Relaxed structures: ScTe3

Sheets with different numbers of (010) layers were taken from layered ScTe3, stacked as in the bulk. Each sheet stands free in vacuum, and its atoms and in-plane lattice relaxed.

ScTe3 (Cmcm), relaxed in rVV10 (Quantum ESPRESSO):
{"group": "Cmcm", "cell": {"a": 4.324, "b": 25.117, "c": 4.33}, "sites": [["Sc", "4c", 0, 0.1713, 0.75], ["Te", "4c", 0, 0.0755, 0.25], ["Te", "4c", 0, 0.2918, 0.75], ["Te", "4c", 0, 0.4243, 0.25]]}

A sheet of ScTe3 (Cmcm), 1 layer, relaxed in r2SCAN+D3(BJ) (our DFT code):
8
Lattice="4.2459 0 0 0 4.2459 0 0 0 21.7565" pbc="T T F"
Te 0 1.061 6.543
Te 2.123 3.184 6.543
Sc 0 3.184 8.933
Te 2.123 1.061 9.823
Te 0 3.184 11.934
Sc 2.123 1.061 12.823
Te 0 1.061 15.213
Te 2.123 3.184 15.213

A sheet of ScTe3 (Cmcm), 1 layer, relaxed in rVV10 (Quantum ESPRESSO):
8
Lattice="4.328 0 0 0 4.328 0 0 0 21.7565" pbc="T T F"
Te 0 1.082 6.495
Te 2.164 3.246 6.495
Sc 0 3.246 8.903
Te 2.164 1.082 9.82
Te 0 3.246 11.937
Sc 2.164 1.082 12.853
Te 0 1.082 15.261
Te 2.164 3.246 15.261

A sheet of ScTe3 (Cmcm), 2 layers, relaxed in r2SCAN+D3(BJ) (our DFT code):
16
Lattice="4.2624 0 0 0 4.2226 0 0 0 34.309" pbc="T T F"
Te 0 1.056 6.607
Te 2.131 3.167 6.611
Sc 0 3.167 9.001
Te 2.131 1.056 9.891
Te 0 3.167 12
Sc 2.131 1.056 12.89
Te 0 1.056 15.276
Te 2.131 3.167 15.279
Te 2.131 1.056 19.03
Te 0 3.167 19.033
Sc 2.131 3.167 21.419
Te 0 1.056 22.309
Te 2.131 3.167 24.418
Sc 0 1.056 25.308
Te 2.131 1.056 27.698
Te 0 3.167 27.702

A sheet of ScTe3 (Cmcm), 2 layers, relaxed in rVV10 (Quantum ESPRESSO):
16
Lattice="4.3313 0 0 0 4.3234 0 0 0 34.309" pbc="T T F"
Te 0 1.081 6.482
Te 2.166 3.243 6.483
Sc 0 3.243 8.891
Te 2.166 1.081 9.808
Te 0 3.243 11.924
Sc 2.166 1.081 12.841
Te 0 1.081 15.249
Te 2.166 3.243 15.252
Te 2.166 1.081 19.057
Te 0 3.243 19.06
Sc 2.166 3.243 21.468
Te 0 1.081 22.385
Te 2.166 3.243 24.501
Sc 0 1.081 25.418
Te 2.166 1.081 27.826
Te 0 3.243 27.827
